Relaxed structures from a DFT study of SiCH3 adsorbed on Ni/Si-terminated NiSi(111)

They can include metastable forms and reference structures, such as a clean host or a free molecule. Learned potentials proposed many of the starting structures, and made any amorphous part.

A slab (CH3Ni42Si49), relaxed in rev-vdW-DF2 with the first 51 atoms held:
95
Lattice="12.2077 0 0 -3.6401 9.4845 0 0 0 25" pbc="T T F"
Si 10.925 0.632 6
Si 5.643 3.794 6
Si 0.36 6.955 6
Ni 10.224 2.833 6.214
Ni 4.942 5.995 6.214
Ni -0.341 9.156 6.214
Si 5.426 0.475 6.349
Si 0.144 3.637 6.349
Si 7.069 6.798 6.349
Si 1.746 1.488 6.425
Si 8.671 4.65 6.425
Si 3.389 7.811 6.425
Ni 3.874 2.291 6.56
Ni -1.409 5.453 6.56
Ni 5.516 8.614 6.56
Si 8.455 1.331 6.774
Si 3.172 4.492 6.774
Si -2.11 7.654 6.774
Ni 6.365 2.25 7.511
Ni 1.083 5.412 7.511
Ni 8.008 8.573 7.511
Ni -0.119 1.743 7.78
Ni 6.806 4.905 7.78
Ni 1.523 8.066 7.78
Si 9.998 2.662 8.517
Si 4.716 5.824 8.517
Si -0.567 8.985 8.517
Ni 2.372 1.702 8.731
Ni 9.297 4.863 8.731
Ni 4.015 8.025 8.731
Si 6.102 0.357 8.942
Si 4.499 2.505 8.866
Si 0.82 3.518 8.942
Si -0.783 5.667 8.866
Si 7.745 6.68 8.942
Si 6.142 8.828 8.866
Ni 8.229 1.16 9.077
Ni 2.947 4.321 9.077
Ni -2.336 7.483 9.077
Si 0.603 0.2 9.291
Si 7.528 3.361 9.291
Si 2.246 6.522 9.291
Ni 10.721 1.119 10.028
Ni 5.438 4.28 10.028
Ni 0.156 7.441 10.028
Ni 4.236 0.612 10.296
Ni -1.046 3.773 10.296
Ni 5.879 6.934 10.296
Si 2.147 1.531 11.033
Si 9.072 4.692 11.033
Si 3.789 7.854 11.033
Ni 6.721 0.565 11.228
Ni 1.44 3.724 11.245
Ni 8.381 6.877 11.195
Si 8.846 1.323 11.398
Si 3.576 4.507 11.416
Si -1.702 7.672 11.424
Si 5.183 2.371 11.482
Si -0.13 5.525 11.502
Si 6.813 8.691 11.478
Ni 0.377 0.006 11.572
Ni 7.321 3.195 11.625
Ni 2.011 6.33 11.58
Si -0.29 2.223 11.782
Si 6.603 5.397 11.797
Si 1.327 8.55 11.787
Ni 9.811 3.088 12.457
Ni 4.487 6.299 12.529
Ni -0.787 9.471 12.53
Ni 4.935 8.924 12.845
Ni 3.308 2.612 12.859
Ni -2.011 5.774 12.906
Si 8.142 6.754 13.5
Si 6.554 0.252 13.622
Si 1.268 3.426 13.648
Ni 5.718 2.502 13.728
Ni 0.438 5.647 13.718
Ni 7.345 8.87 13.74
Si 0.941 0.027 13.94
Si 2.586 6.319 13.932
Si 9.516 1.231 14.01
Ni -0.497 1.861 13.972
Si 7.87 3.007 14.042
Si 4.251 4.4 14.04
Ni 6.466 5.008 13.991
Si -1.019 7.603 14.033
Ni 1.18 8.162 13.978
Si 4.197 0.881 14.236
Si -1.136 4.042 14.289
Si 5.784 7.226 14.277
Si 8.906 4.957 14.926
C 8.926 5.692 16.672
H -2.392 6.33 16.788
H 8.025 6.292 16.861
H 8.981 4.877 17.407

A slab (CH3Ni42Si49), relaxed in rev-vdW-DF2 with the first 51 atoms held:
95
Lattice="12.2077 0 0 -3.6401 9.4845 0 0 0 25" pbc="T T F"
Si 10.925 0.632 6
Si 5.643 3.794 6
Si 0.36 6.955 6
Ni 10.224 2.833 6.214
Ni 4.942 5.995 6.214
Ni -0.341 9.156 6.214
Si 5.426 0.475 6.349
Si 0.144 3.637 6.349
Si 7.069 6.798 6.349
Si 1.746 1.488 6.425
Si 8.671 4.65 6.425
Si 3.389 7.811 6.425
Ni 3.874 2.291 6.56
Ni -1.409 5.453 6.56
Ni 5.516 8.614 6.56
Si 8.455 1.331 6.774
Si 3.172 4.492 6.774
Si -2.11 7.654 6.774
Ni 6.365 2.25 7.511
Ni 1.083 5.412 7.511
Ni 8.008 8.573 7.511
Ni -0.119 1.743 7.78
Ni 6.806 4.905 7.78
Ni 1.523 8.066 7.78
Si 9.998 2.662 8.517
Si 4.716 5.824 8.517
Si -0.567 8.985 8.517
Ni 2.372 1.702 8.731
Ni 9.297 4.863 8.731
Ni 4.015 8.025 8.731
Si 6.102 0.357 8.942
Si 4.499 2.505 8.866
Si 0.82 3.518 8.942
Si -0.783 5.667 8.866
Si 7.745 6.68 8.942
Si 6.142 8.828 8.866
Ni 8.229 1.16 9.077
Ni 2.947 4.321 9.077
Ni -2.336 7.483 9.077
Si 0.603 0.2 9.291
Si 7.528 3.361 9.291
Si 2.246 6.522 9.291
Ni 10.721 1.119 10.028
Ni 5.438 4.28 10.028
Ni 0.156 7.441 10.028
Ni 4.236 0.612 10.296
Ni -1.046 3.773 10.296
Ni 5.879 6.934 10.296
Si 2.147 1.531 11.033
Si 9.072 4.692 11.033
Si 3.789 7.854 11.033
Ni 6.723 0.539 11.231
Ni 8.377 6.887 11.206
Ni 1.432 3.726 11.303
Si 8.862 1.332 11.413
Si 5.205 2.371 11.436
Si 3.574 4.51 11.435
Si -1.697 7.658 11.42
Si -0.097 5.529 11.501
Si 6.811 8.682 11.502
Ni 0.378 0.003 11.578
Ni 7.326 3.166 11.575
Ni 2.034 6.34 11.583
Si -0.344 2.208 11.783
Si 6.638 5.397 11.785
Si 1.294 8.546 11.797
Ni 9.772 3.137 12.528
Ni 4.513 6.303 12.547
Ni -0.828 9.458 12.557
Ni 3.326 2.559 12.763
Ni -1.97 5.765 12.876
Ni 4.917 8.935 12.863
Si 6.534 0.301 13.626
Si 8.205 6.641 13.609
Ni 5.751 2.526 13.676
Si 1.257 3.268 13.665
Ni 7.325 8.846 13.742
Ni 0.547 5.677 13.752
Si 2.68 6.834 13.843
Si 7.887 3.204 13.949
Si 0.889 0.033 13.956
Si 9.468 1.247 14.037
Ni -0.539 1.85 13.989
Si 4.342 4.348 13.989
Ni 6.491 5.034 13.981
Si -1.103 7.558 14.036
Ni 1.036 8.303 14.002
Si 4.169 0.998 14.246
Si -1.099 4.07 14.222
Si 5.822 7.21 14.305
Si 2.325 4.822 15.131
C 2.179 4.68 17.002
H 2.454 3.664 17.322
H 1.148 4.887 17.318
H 2.857 5.398 17.486

A slab (CH3Ni42Si49), relaxed in rev-vdW-DF2 with the first 51 atoms held:
95
Lattice="12.2077 0 0 -3.6401 9.4845 0 0 0 25" pbc="T T F"
Si 10.925 0.632 6
Si 5.643 3.794 6
Si 0.36 6.955 6
Ni 10.224 2.833 6.214
Ni 4.942 5.995 6.214
Ni -0.341 9.156 6.214
Si 5.426 0.475 6.349
Si 0.144 3.637 6.349
Si 7.069 6.798 6.349
Si 1.746 1.488 6.425
Si 8.671 4.65 6.425
Si 3.389 7.811 6.425
Ni 3.874 2.291 6.56
Ni -1.409 5.453 6.56
Ni 5.516 8.614 6.56
Si 8.455 1.331 6.774
Si 3.172 4.492 6.774
Si -2.11 7.654 6.774
Ni 6.365 2.25 7.511
Ni 1.083 5.412 7.511
Ni 8.008 8.573 7.511
Ni -0.119 1.743 7.78
Ni 6.806 4.905 7.78
Ni 1.523 8.066 7.78
Si 9.998 2.662 8.517
Si 4.716 5.824 8.517
Si -0.567 8.985 8.517
Ni 2.372 1.702 8.731
Ni 9.297 4.863 8.731
Ni 4.015 8.025 8.731
Si 6.102 0.357 8.942
Si 4.499 2.505 8.866
Si 0.82 3.518 8.942
Si -0.783 5.667 8.866
Si 7.745 6.68 8.942
Si 6.142 8.828 8.866
Ni 8.229 1.16 9.077
Ni 2.947 4.321 9.077
Ni -2.336 7.483 9.077
Si 0.603 0.2 9.291
Si 7.528 3.361 9.291
Si 2.246 6.522 9.291
Ni 10.721 1.119 10.028
Ni 5.438 4.28 10.028
Ni 0.156 7.441 10.028
Ni 4.236 0.612 10.296
Ni -1.046 3.773 10.296
Ni 5.879 6.934 10.296
Si 2.147 1.531 11.033
Si 9.072 4.692 11.033
Si 3.789 7.854 11.033
Ni 6.739 0.554 11.195
Ni 1.439 3.726 11.228
Ni 8.365 6.886 11.245
Si 8.864 1.349 11.424
Si 3.563 4.484 11.397
Si -1.707 7.668 11.416
Si 5.171 2.368 11.478
Si -0.1 5.533 11.482
Si 6.795 8.687 11.503
Ni 0.368 0.007 11.58
Ni 7.302 3.167 11.572
Ni 2.039 6.356 11.624
Si -0.316 2.226 11.787
Si 6.635 5.385 11.782
Si 1.321 8.559 11.796
Ni 9.778 3.148 12.53
Ni 4.528 6.249 12.456
Ni -0.796 9.46 12.529
Ni 3.293 2.601 12.845
Ni -1.975 5.774 12.858
Ni 4.914 8.935 12.907
Si 6.5 0.431 13.5
Si 1.271 3.413 13.621
Si 8.193 6.587 13.648
Ni 5.702 2.546 13.739
Ni 0.436 5.663 13.728
Ni 7.362 8.808 13.719
Si 7.866 3.188 13.94
Si -2.697 9.479 13.932
Si 9.545 1.28 14.034
Ni -0.463 1.838 13.978
Si 4.234 4.392 14.009
Ni 6.428 5.022 13.972
Si 2.587 6.167 14.041
Si -1.032 7.561 14.039
Ni 1.183 8.168 13.991
Si -1.086 4.042 14.236
Si 4.141 0.902 14.277
Si 5.789 7.203 14.289
Si 3.622 8.117 14.926
C 3.636 8.844 16.675
H 4.535 9.466 16.804
H 2.743 9.456 16.858
H 3.672 8.024 17.407
